Relaxed structures: Hf2CoSi2

Biaxial strain was applied to Hf2CoSi2 in the (001) plane. Positive strain is tensile. Indices refer to the conventional cell of the ordered crystal (C2/m). The atoms and the rest of the lattice relaxed, so that the only stress is the imposed one.

Hf2CoSi2 (C2/m), relaxed in PBEsol (VASP):
{"group": "C2/m", "cell": {"a": 9.69, "b": 3.836, "c": 9.27, "beta": 118.46}, "sites": [["Co", "4i", 0.2225, 0.5, 0.8708], ["Hf", "4i", 0.003, 0, 0.1758], ["Hf", "4i", 0.1874, 0, 0.6014], ["Si", "4i", 0.0142, 0.5, 0.3765], ["Si", "4i", 0.1435, 0.5, 0.0695]]}

Hf2CoSi2 (C2/m), -1.5% biaxial strain in the (001) plane, relaxed in r2SCAN (VASP):
{"group": "C2/m", "cell": {"a": 9.601, "b": 3.786, "c": 9.346, "beta": 118.02}, "sites": [["Co", "4i", 0.2212, 0.5, 0.8699], ["Hf", "4i", 0.0024, 0, 0.1757], ["Hf", "4i", 0.1885, 0, 0.6023], ["Si", "4i", 0.0144, 0.5, 0.3777], ["Si", "4i", 0.143, 0.5, 0.0694]]}

Hf2CoSi2 (C2/m), -1.5% biaxial strain in the (001) plane, relaxed in PBEsol (VASP):
{"group": "C2/m", "cell": {"a": 9.544, "b": 3.779, "c": 9.315, "beta": 117.82}, "sites": [["Co", "4i", 0.22, 0.5, 0.8655], ["Hf", "4i", 0.0029, 0, 0.1758], ["Hf", "4i", 0.1879, 0, 0.6031], ["Si", "4i", 0.0163, 0.5, 0.3783], ["Si", "4i", 0.1437, 0.5, 0.0681]]}

Hf2CoSi2 (C2/m), +1.5% biaxial strain in the (001) plane, relaxed in r2SCAN (VASP):
{"group": "C2/m", "cell": {"a": 9.893, "b": 3.902, "c": 9.277, "beta": 119.19}, "sites": [["Co", "4i", 0.2252, 0.5, 0.8759], ["Hf", "4i", 0.0033, 0, 0.1762], ["Hf", "4i", 0.1875, 0, 0.5996], ["Si", "4i", 0.0111, 0.5, 0.3749], ["Si", "4i", 0.1432, 0.5, 0.07]]}

Hf2CoSi2 (C2/m), +1.5% biaxial strain in the (001) plane, relaxed in PBEsol (VASP):
{"group": "C2/m", "cell": {"a": 9.835, "b": 3.894, "c": 9.235, "beta": 119.05}, "sites": [["Co", "4i", 0.2246, 0.5, 0.8736], ["Hf", "4i", 0.0036, 0, 0.1761], ["Hf", "4i", 0.1868, 0, 0.6], ["Si", "4i", 0.0126, 0.5, 0.3751], ["Si", "4i", 0.1435, 0.5, 0.0696]]}

Hf2CoSi2 (C2/m), +3% biaxial strain in the (001) plane, relaxed in r2SCAN (VASP):
{"group": "C2/m", "cell": {"a": 10.04, "b": 3.959, "c": 9.25, "beta": 119.76}, "sites": [["Co", "4i", 0.227, 0.5, 0.8777], ["Hf", "4i", 0.0042, 0, 0.1769], ["Hf", "4i", 0.1869, 0, 0.5983], ["Si", "4i", 0.0097, 0.5, 0.3737], ["Si", "4i", 0.1433, 0.5, 0.0695]]}

Hf2CoSi2 (C2/m), +3% biaxial strain in the (001) plane, relaxed in PBEsol (VASP):
{"group": "C2/m", "cell": {"a": 9.98, "b": 3.952, "c": 9.204, "beta": 119.63}, "sites": [["Co", "4i", 0.2266, 0.5, 0.8758], ["Hf", "4i", 0.0045, 0, 0.1767], ["Hf", "4i", 0.1863, 0, 0.5985], ["Si", "4i", 0.0111, 0.5, 0.3738], ["Si", "4i", 0.1436, 0.5, 0.0692]]}

Hf2CoSi2 (C2/m), +3% biaxial strain in the (001) plane, other dimensions held, relaxed in r2SCAN (VASP):
{"group": "C2/m", "cell": {"a": 10.04, "b": 3.959, "c": 9.373, "beta": 119.34}, "sites": [["Co", "4i", 0.2257, 0.5, 0.8773], ["Hf", "4i", 0.0025, 0, 0.1756], ["Hf", "4i", 0.1872, 0, 0.5991], ["Si", "4i", 0.0105, 0.5, 0.3742], ["Si", "4i", 0.1438, 0.5, 0.0704]]}

Hf2CoSi2 (C2/m), +3% biaxial strain in the (001) plane, other dimensions held, relaxed in PBEsol (VASP):
{"group": "C2/m", "cell": {"a": 9.98, "b": 3.952, "c": 9.334, "beta": 119.18}, "sites": [["Co", "4i", 0.2251, 0.5, 0.875], ["Hf", "4i", 0.0027, 0, 0.1753], ["Hf", "4i", 0.1864, 0, 0.5995], ["Si", "4i", 0.0119, 0.5, 0.3743], ["Si", "4i", 0.1441, 0.5, 0.07]]}
